Relaxed crystal structures

Ba4Bi3O11 (Amm2), relaxed in r2SCAN:
{"group": "Amm2", "cell": {"a": 8.811, "b": 8.652, "c": 8.662}, "sites": [["Ba", "8f", 0.2441, 0.2302, 0], ["Bi", "2a", 0, 0, 0.2472], ["Bi", "2a", 0, 0, 0.7379], ["Bi", "2b", 0.5, 0, 0.733], ["O", "2a", 0, 0, 0.4919], ["O", "2a", 0, 0, 0.9896], ["O", "2b", 0.5, 0, 0.9631], ["O", "4c", 0.2299, 0, 0.2367], ["O", "4c", 0.2508, 0, 0.7401], ["O", "4d", 0, 0.2494, 0.7357], ["O", "4e", 0.5, 0.1979, 0.6152]]}

BaY2O2 (I4/mmm), relaxed in r2SCAN:
{"group": "I4/mmm", "cell": {"a": 3.974, "c": 18.489}, "sites": [["Ba", "2a", 0, 0, 0], ["Y", "4e", 0, 0, 0.3057], ["O", "4d", 0, 0.5, 0.25]]}

Ba3DyRuIrO9 (P63mc), relaxed in r2SCAN:
{"group": "P6_3mc", "cell": {"a": 5.888, "c": 14.518}, "sites": [["Ba", "2a", 0, 0, 0], ["Ba", "2b", "1/3", "2/3", 0.1529], ["Ba", "2b", "1/3", "2/3", 0.8407], ["Dy", "2a", 0, 0, 0.2486], ["Ru", "2b", "1/3", "2/3", 0.4135], ["Ir", "2b", "1/3", "2/3", 0.585], ["O", "6c", 0.1765, 0.8235, 0.6639], ["O", "6c", 0.177, 0.823, 0.3393], ["O", "6c", 0.4902, 0.5098, 0.4977]]}
